Relaxed structures: F-43m TiPtSn(100) on Fm-3m SnF3(100)

2 cells of TiPtSn(100) on 1 of SnF3(100), with [001] along [011]; the film is strained by −0.6% and −0.6% in the plane and +0.7% along its normal. The learned potential PET-MAD placed the film on the substrate, for up to three pairs of terminations. DFT then relaxed up to 6 Å on each side of the interface, with the rest of the substrate held and the rest of the film rigid, and the same atoms of each slab alone.

The interface (30 F, 16 Pt, 26 Sn and 16 Ti atoms), relaxed in r2SCAN+rVV10:
88
Lattice="6.1395 0 0 0 6.1395 0 0 0 60.48" pbc="T T F"
F 6.086 0.199 7.54
Sn 3.082 2.627 9.222
F 1.417 4.397 9.16
F 4.707 4.386 9.196
Sn 6.131 5.793 9.369
F 1.4 1.028 9.831
F 4.718 1.019 9.869
F 0.011 5.295 11.291
F 3.069 3.047 11.365
Sn 0 0 13.394
F 1.667 1.667 13.394
F 4.472 1.667 13.394
Sn 3.07 3.07 13.394
F 1.667 4.472 13.394
F 4.472 4.472 13.394
F 3.07 3.07 15.378
F 0 0 15.753
Sn 0 0 17.736
F 1.402 1.402 17.736
F 4.737 1.402 17.736
Sn 3.07 3.07 17.736
F 1.402 4.737 17.736
F 4.737 4.737 17.736
F 0 0 19.719
F 3.07 3.07 20.094
Sn 0 0 22.077
F 1.667 1.667 22.077
F 4.472 1.667 22.077
Sn 3.07 3.07 22.077
F 1.667 4.472 22.077
F 4.472 4.472 22.077
F 3.069 3.035 24.079
F 0.111 5.26 24.24
F 4.702 1.041 25.688
F 1.315 0.976 25.971
Sn 6.038 5.751 26.12
F 4.537 4.468 26.262
Sn 3.061 2.64 26.376
F 1.208 4.381 26.661
F 5.731 0.11 28.055
Pt 3.819 1.901 28.811
Sn 2.308 0.076 29.96
Sn 5.645 3.426 29.95
Ti 5.518 0.214 30.064
Ti 2.395 3.333 30.133
Pt 0.889 1.745 31.621
Pt 3.985 4.835 31.625
Ti 2.437 0.226 33.139
Ti 5.504 3.291 33.138
Sn 5.507 0.222 33.168
Sn 2.434 3.293 33.163
Pt 3.971 1.759 34.703
Pt 0.901 4.828 34.703
Sn 2.435 0.223 36.257
Ti 5.506 0.223 36.258
Ti 2.436 3.292 36.258
Sn 5.505 3.292 36.257
Pt 0.901 1.759 37.814
Pt 3.971 4.828 37.814
Ti 2.436 0.223 39.369
Sn 5.505 0.223 39.368
Sn 2.435 3.292 39.368
Ti 5.506 3.292 39.369
Pt 3.971 1.759 40.926
Pt 0.901 4.828 40.926
Sn 2.435 0.223 42.479
Ti 5.506 0.223 42.48
Ti 2.436 3.292 42.48
Sn 5.505 3.292 42.479
Pt 0.901 1.759 44.037
Pt 3.971 4.828 44.037
Ti 2.436 0.223 45.592
Sn 5.505 0.223 45.591
Sn 2.435 3.292 45.591
Ti 5.506 3.292 45.592
Pt 3.971 1.759 47.148
Pt 0.901 4.828 47.148
Sn 2.438 0.224 48.666
Ti 5.506 0.225 48.728
Ti 2.438 3.293 48.728
Sn 5.507 3.291 48.667
Pt 3.972 4.827 50.248
Pt 0.902 1.758 50.251
Ti 2.358 0.141 51.648
Ti 5.578 3.366 51.651
Sn 5.287 0.437 51.989
Sn 2.655 3.069 51.988
Pt 0.903 4.822 52.973

The strained slab of F-43m TiPtSn(100) alone (16 Pt, 16 Sn and 16 Ti atoms), relaxed in r2SCAN+rVV10:
48
Lattice="6.1395 0 0 0 6.1395 0 0 0 38.4" pbc="T T F"
Pt 3.981 1.755 7.114
Sn 2.261 0.035 8.178
Sn 5.7 3.474 8.178
Ti 5.47 0.265 8.437
Ti 2.49 3.245 8.436
Pt 0.91 1.755 9.905
Pt 3.98 4.824 9.905
Ti 2.446 0.22 11.409
Ti 5.515 3.289 11.409
Sn 5.516 0.219 11.455
Sn 2.444 3.29 11.455
Pt 3.98 1.755 12.982
Pt 0.91 4.824 12.982
Sn 2.445 0.219 14.536
Ti 5.515 0.219 14.537
Ti 2.445 3.288 14.537
Sn 5.514 3.289 14.536
Pt 0.91 1.755 16.093
Pt 3.98 4.824 16.093
Ti 2.445 0.219 17.648
Sn 5.514 0.219 17.647
Sn 2.445 3.289 17.647
Ti 5.515 3.288 17.648
Pt 3.98 1.755 19.205
Pt 0.91 4.824 19.205
Sn 2.445 0.219 20.758
Ti 5.515 0.219 20.759
Ti 2.445 3.288 20.759
Sn 5.514 3.289 20.758
Pt 0.91 1.755 22.316
Pt 3.98 4.824 22.316
Ti 2.445 0.219 23.871
Sn 5.514 0.219 23.87
Sn 2.445 3.289 23.87
Ti 5.515 3.288 23.871
Pt 3.98 1.755 25.427
Pt 0.91 4.824 25.427
Sn 2.447 0.22 26.945
Sn 5.517 3.287 26.946
Ti 5.515 0.221 27.007
Ti 2.447 3.289 27.007
Pt 0.911 1.755 28.53
Pt 3.981 4.824 28.527
Ti 2.367 0.138 29.927
Ti 5.588 3.362 29.93
Sn 5.296 0.433 30.268
Sn 2.664 3.066 30.267
Pt 0.912 4.818 31.252
